Relaxed structures from a DFT study of these cases:
- tris(acetylacetonato)ruthenium adsorbed on a full inhibitor layer of (dimethylamino)trimethylsilane (bound by SiMe3(NMe2) + H* → SiC3H9* + C2H7N; 0.7 per nm²) on methylated amorphous SiO2 (a model of SiOCH), with 2.8 Si-CH3 and 1.4 OH per nm²
- the reaction O-H* + Ru(acac)3 → O-Ru(acac)2* + Hacac (Ru(acac)3 = tris(acetylacetonato)ruthenium) at a full inhibitor layer of (dimethylamino)trimethylsilane (bound by SiMe3(NMe2) + H* → SiC3H9* + C2H7N; 0.7 per nm²) on methylated amorphous SiO2 (a model of SiOCH), with 2.8 Si-CH3 and 1.4 OH per nm²
- the reaction O-[C3H9Si]* + Ru(acac)3 → O-Ru(acac)2* + [C3H9Si]acac (Ru(acac)3 = tris(acetylacetonato)ruthenium) at a full inhibitor layer of (dimethylamino)trimethylsilane (bound by SiMe3(NMe2) + H* → SiC3H9* + C2H7N; 0.7 per nm²) on methylated amorphous SiO2 (a model of SiOCH), with 2.8 Si-CH3 and 1.4 OH per nm²

They can include metastable forms and reference structures, such as a clean host or a free molecule. Learned potentials proposed many of the starting structures, and made any amorphous part.

A slab (C17H41O60RuSi30, net moment 1 μB), relaxed in r2SCAN+rVV10 with the first 34 atoms held:
149
Lattice="12.0481 0 0 -0.1842 12.0409 0 0 0 30" pbc="T T F"
H 6.495 8.504 6
H 1.397 2.37 6.221
H 5.891 4.253 6.189
H 11.44 11.547 6.235
O 0.269 11.591 6.618
O 0.771 2.226 6.933
O 8.161 3.645 7.092
H 10.633 4.226 7.212
Si 6.606 3.958 7.436
Si 6.571 8.685 7.449
Si 0.771 0.764 7.654
O 7.192 10.182 7.744
H 2.94 4.14 7.884
Si 9.444 3.98 8.027
O 5.941 2.668 8.148
O 7.549 7.546 8.092
O 5.076 8.57 8.086
O 2.237 0.405 8.21
O 6.488 5.182 8.481
O 9.145 0.083 8.704
O 11.695 0.874 8.784
O 9.067 5.368 8.81
O 3.884 10.753 8.875
O 9.703 2.679 8.951
Si 7.654 6.183 8.968
Si 7.948 10.878 9.001
Si 3.326 0.06 9.346
Si 10.2 1.178 9.301
Si 4.285 9.267 9.312
O 8.806 9.659 9.647
O 2.968 8.441 9.835
O 6.863 11.426 10.101
O 5.329 9.28 10.562
O 2.308 11.819 10.685
Si 3.031 4.276 9.321
O 3.052 5.872 9.456
O 4.475 1.158 9.66
Si 5.371 2.505 9.666
O 4.392 3.735 10.001
O 1.815 3.529 10.095
Si 2.859 7.015 10.545
O 7.325 6.347 10.56
O 6.54 2.612 10.794
O 10.353 1.093 10.9
O 1.391 6.768 11.191
Si 9.166 9.453 11.212
O 11.745 3.271 11.521
O 10.645 9.963 11.539
Si 1.313 3.273 11.615
O 4.117 7.055 11.579
O 9 7.918 11.617
O 9.056 3.191 11.729
Si 7.095 11.493 11.722
Si 10.46 2.373 11.894
Si 4.987 8.4 11.93
O 7.982 0.861 12.027
Si 7.634 2.435 11.976
Si 7.695 7.026 11.987
Si 1.941 0.251 12.115
O 8.125 10.32 12.101
O 1.931 1.885 12.213
O 0.252 11.783 12.288
O 1.774 4.546 12.538
O 6.427 7.94 12.487
Si 1.187 6.07 12.639
Si 11.397 10.57 12.826
O 5.87 11.388 12.789
O 4.059 9.27 12.929
H 4.135 5.588 13.217
O 2.604 11.52 13.248
O 11.744 5.981 13.253
O 8.088 6.101 13.255
O 10.705 1.864 13.399
O 0.218 9.333 13.413
O 7.162 2.807 13.479
O 1.941 7.137 13.624
H 5.451 4.541 13.72
H 10.208 8.289 13.846
O 10.384 11.259 13.902
C 4.475 4.942 14.018
H 8.638 9.045 13.961
Si 3.294 10.244 13.977
H 3.797 4.102 14.159
Si 1.114 8.355 14.357
Si 5.823 11.432 14.448
Si 10.298 0.729 14.47
C 9.317 8.37 14.464
Si 8.66 6.668 14.723
O 8.733 0.954 14.809
Si 7.427 1.951 14.865
Si 11.558 6.041 14.904
O 2.26 9.376 14.896
O 4.365 10.934 14.949
O 6.178 0.909 14.984
H 6.686 9.237 14.961
O 5.095 6.924 15.12
O 9.99 5.801 15.168
H 8.012 10.407 15.182
C 4.702 5.714 15.27
C 6.947 10.26 15.314
H 0.162 3.739 15.436
O 0.106 7.545 15.352
H 9.606 8.804 15.422
H 1.546 4.841 15.61
O 11.206 0.964 15.77
C 0.471 4.733 15.77
O 7.621 6.524 15.928
H 8.417 3.744 16.189
C 7.547 3.09 16.285
H 6.671 3.736 16.347
H 6.707 10.393 16.369
H 4.065 4.082 16.457
C 4.541 5.053 16.496
Ru 6.22 7.762 16.55
H 0.489 10.416 16.641
H 0.288 4.803 16.845
H 10.815 10.113 16.874
H 1.855 1.191 17.108
H 7.635 2.527 17.218
O 4.704 8.893 17.159
Si 11.559 0.454 17.297
C 11.676 10.659 17.269
H 3.224 11.07 17.47
C 5.017 5.463 17.737
C 1.046 1.367 17.822
H 0.87 2.444 17.867
O 7.44 8.598 17.9
H 9.2 0.379 18.036
O 5.76 6.48 17.958
C 4.704 9.711 18.135
H 11.881 10.27 18.27
C 3.407 10.433 18.339
C 10.108 0.878 18.388
H 9.92 1.955 18.377
H 2.591 9.71 18.379
H 4.206 3.73 18.721
H 1.389 1.039 18.806
C 7.087 9.419 18.811
C 4.717 4.658 18.967
C 5.812 9.979 18.952
H 9.097 9.993 19.224
H 3.41 11.043 19.24
H 10.276 0.576 19.424
H 5.644 4.44 19.5
H 4.087 5.247 19.638
C 8.179 9.781 19.774
H 5.673 10.693 19.752
H 8.381 8.922 20.419
H 7.915 10.636 20.394

A slab (C7H28O56Si30), relaxed in r2SCAN+rVV10 with the first 34 atoms held:
121
Lattice="12.0481 0 0 -0.1842 12.0409 0 0 0 27.5" pbc="T T F"
H 6.495 8.504 6
H 1.397 2.37 6.221
H 5.891 4.253 6.189
H 11.44 11.547 6.235
O 0.269 11.591 6.618
O 0.771 2.226 6.933
O 8.161 3.645 7.092
H 10.633 4.226 7.212
Si 6.606 3.958 7.436
Si 6.571 8.685 7.449
Si 0.771 0.764 7.654
O 7.192 10.182 7.743
H 2.94 4.14 7.884
Si 9.444 3.98 8.027
O 5.941 2.668 8.148
O 7.549 7.546 8.092
O 5.076 8.57 8.086
O 2.237 0.405 8.21
O 6.488 5.182 8.481
O 9.145 0.083 8.704
O 11.695 0.874 8.784
O 9.067 5.368 8.81
O 3.884 10.753 8.875
O 9.703 2.679 8.951
Si 7.654 6.183 8.968
Si 7.948 10.878 9
Si 3.326 0.06 9.347
Si 10.2 1.178 9.301
Si 4.285 9.267 9.312
O 8.806 9.659 9.647
O 2.968 8.441 9.835
O 6.863 11.426 10.101
O 5.329 9.28 10.562
O 2.308 11.819 10.685
Si 3.016 4.299 9.331
O 3.014 5.894 9.466
O 4.473 1.164 9.663
Si 5.368 2.515 9.67
O 4.384 3.745 9.99
O 1.803 3.604 10.155
O 7.305 6.466 10.515
Si 2.85 7.023 10.579
O 6.539 2.631 10.808
O 10.325 1.086 10.904
Si 9.201 9.484 11.213
O 1.409 6.787 11.289
O 11.729 3.255 11.545
O 10.678 10.036 11.479
O 4.136 7.031 11.581
Si 1.299 3.315 11.67
O 9.021 7.97 11.72
Si 7.091 11.468 11.715
Si 10.471 2.326 11.936
O 9.045 3.151 11.881
Si 7.676 7.093 11.949
Si 4.971 8.399 11.916
Si 7.578 2.413 12.038
Si 2.006 0.296 12.131
O 7.931 0.848 12.058
O 8.173 10.351 12.098
O 1.973 1.93 12.215
O 0.316 11.839 12.337
O 6.41 7.965 12.517
O 1.68 4.573 12.653
O 5.862 11.27 12.746
Si 1.154 6.121 12.753
Si 11.433 10.611 12.785
O 3.979 9.246 12.867
O 8.001 5.96 13.028
O 0.28 9.359 13.275
O 2.739 11.614 13.256
O 10.774 1.811 13.424
O 11.693 6.133 13.355
O 7.067 2.759 13.538
H 9.213 3.889 13.737
O 1.927 7.169 13.743
O 10.409 11.239 13.89
Si 3.357 10.278 13.953
Si 1.133 8.481 14.338
Si 5.961 11.25 14.412
Si 10.321 0.697 14.512
O 9.178 4.284 14.619
Si 8.498 5.771 14.569
H 7.075 9.122 14.671
O 8.765 1 14.808
H 8.274 10.403 14.757
O 6.216 0.731 14.936
Si 7.377 1.86 14.904
Si 11.291 6.498 14.93
O 2.264 9.498 14.875
O 9.699 6.818 14.951
O 4.526 10.716 14.95
C 7.266 10.127 15.05
H 2.275 1.032 15.292
H 1.504 2.614 15.423
H 6.24 5.419 15.436
O 0.053 7.868 15.375
C 7.091 6.041 15.716
H 6.776 7.085 15.657
H 11.385 4.199 15.786
O 11.149 0.864 15.858
C 1.817 1.735 15.992
H 0.862 5.069 16.063
C 11.821 5.156 16.07
H 7.207 10.1 16.141
C 7.256 2.761 16.497
H 6.323 3.321 16.57
H 2.598 2.05 16.689
H 8.093 3.428 16.676
H 0.854 10.636 16.664
H 7.352 5.832 16.754
Si 0.381 0.97 16.897
H 11.518 5.39 17.093
H 7.242 1.999 17.281
C 0.604 11.3 17.494
H 11.656 3.05 18.007
H 11.813 10.86 18.037
H 1.467 11.316 18.165
C 11.879 2.031 18.325
H 10.979 1.617 18.786
H 0.606 2.081 19.093

A slab (C14H33O60RuSi29, net moment 1 μB), relaxed in r2SCAN+rVV10 with the first 34 atoms held:
137
Lattice="12.0481 0 0 -0.1842 12.0409 0 0 0 30" pbc="T T F"
H 6.495 8.504 6
H 1.397 2.37 6.221
H 5.891 4.253 6.189
H 11.44 11.547 6.236
O 0.269 11.591 6.618
O 0.771 2.226 6.933
O 8.161 3.645 7.092
H 10.633 4.226 7.212
Si 6.606 3.958 7.436
Si 6.571 8.685 7.449
Si 0.771 0.764 7.654
O 7.192 10.182 7.744
H 2.94 4.14 7.884
Si 9.444 3.98 8.027
O 5.941 2.668 8.148
O 7.549 7.546 8.092
O 5.076 8.57 8.086
O 2.237 0.405 8.21
O 6.488 5.182 8.481
O 9.145 0.083 8.704
O 11.695 0.874 8.784
O 9.067 5.368 8.81
O 3.884 10.753 8.875
O 9.703 2.679 8.951
Si 7.654 6.183 8.968
Si 7.948 10.878 9.001
Si 3.326 0.06 9.346
Si 10.2 1.178 9.301
Si 4.285 9.267 9.312
O 8.806 9.659 9.647
O 2.968 8.441 9.835
O 6.863 11.426 10.101
O 5.329 9.28 10.562
O 2.308 11.819 10.685
Si 3.018 4.297 9.33
O 3.02 5.892 9.465
O 4.474 1.163 9.661
Si 5.368 2.512 9.67
O 4.386 3.744 9.991
O 1.803 3.6 10.149
O 7.298 6.465 10.514
Si 2.853 7.022 10.575
O 6.533 2.62 10.814
O 10.323 1.085 10.902
Si 9.196 9.48 11.216
O 1.408 6.793 11.279
O 11.726 3.26 11.534
O 10.671 10.028 11.493
O 4.133 7.034 11.585
Si 1.296 3.313 11.663
O 9.013 7.964 11.721
Si 7.09 11.468 11.715
Si 10.463 2.333 11.924
O 9.037 3.16 11.854
Si 7.667 7.091 11.949
Si 4.965 8.403 11.919
Si 7.583 2.41 12.036
Si 1.998 0.293 12.131
O 7.937 0.843 12.069
O 8.161 10.341 12.098
O 1.966 1.928 12.211
O 0.308 11.832 12.327
O 6.404 7.964 12.521
O 1.686 4.575 12.639
Si 1.158 6.122 12.74
O 5.854 11.276 12.739
Si 11.418 10.619 12.798
O 3.975 9.248 12.874
O 7.985 5.952 13.027
O 11.692 6.126 13.331
O 0.257 9.364 13.306
O 2.725 11.611 13.261
O 10.74 1.833 13.413
O 7.09 2.755 13.544
O 1.919 7.174 13.736
H 9.229 3.86 13.772
O 10.39 11.259 13.886
Si 3.346 10.28 13.959
Si 1.123 8.48 14.349
Si 5.956 11.257 14.403
Si 10.355 0.722 14.535
O 9.154 4.272 14.643
Si 8.493 5.763 14.56
H 7.077 9.129 14.7
H 8.273 10.423 14.744
O 6.233 0.733 14.933
O 8.797 1.019 14.878
Si 7.398 1.861 14.914
Si 11.297 6.466 14.907
O 9.707 6.8 14.924
O 2.26 9.493 14.888
O 4.524 10.723 14.949
C 7.267 10.145 15.048
O 0.054 7.832 15.384
H 6.223 5.504 15.451
H 11.455 4.129 15.692
C 7.111 6.071 15.734
H 6.852 7.132 15.713
O 11.337 0.942 15.771
C 11.819 5.101 16.025
H 0.862 5.068 16.072
H 7.215 10.157 16.14
C 7.231 2.777 16.498
H 6.341 3.406 16.514
H 9.331 8.687 16.474
H 8.107 3.378 16.727
H 7.378 5.812 16.759
H 11.449 5.274 17.039
O 10.553 10.679 17.177
H 7.112 2.014 17.27
Ru 11.59 0.405 17.61
C 9.448 8.637 17.551
H 9.94 7.699 17.817
H 8.463 8.634 18.026
C 10.241 9.807 18.047
O 0.531 2.055 18.055
H 1.58 4.333 18.357
O 9.917 0.874 18.468
C 0.043 2.938 18.837
C 9.81 1.949 19.166
C 0.989 4.035 19.221
C 10.793 2.919 19.362
C 10.613 9.844 19.405
O -0.054 11.776 19.398
H 7.802 1.314 19.523
H 8.032 3.075 19.596
H 0.472 4.9 19.632
C 8.474 2.108 19.837
H 1.682 3.652 19.975
H 10.516 3.749 20
H 10.275 9.021 20.019
C 11.477 10.761 19.99
H 8.598 2.058 20.921
H 0.959 10.449 21.433
C -0.124 10.583 21.41
H 11.446 9.731 21.887
H 11.703 11.491 21.976

A molecule (C8H16O2Si), relaxed in r2SCAN+rVV10:
27
C8H16O2Si
Si 0.168 -0.811 -1.274
C -1.478 -1.134 -2.063
H -2.197 -0.349 -1.839
H -1.359 -1.208 -3.147
H -1.88 -2.088 -1.716
C 0.969 0.821 -1.679
H 1.66 0.705 -2.517
H 1.547 1.188 -0.827
H 0.232 1.583 -1.928
C 1.335 -2.178 -1.788
H 2.322 -2.052 -1.335
H 1.469 -2.189 -2.872
H 0.955 -3.158 -1.489
C 1.12 -1.166 2.486
C 0.301 -0.394 1.505
O 0.069 -1.076 0.394
C -0.174 0.849 1.785
C -1.09 1.61 0.959
C -1.562 2.927 1.533
O -1.487 1.233 -0.139
H 1.279 -0.616 3.411
H 2.085 -1.42 2.042
H 0.618 -2.111 2.708
H 0.097 1.266 2.746
H -1.97 2.79 2.536
H -2.312 3.367 0.881
H -0.714 3.611 1.626
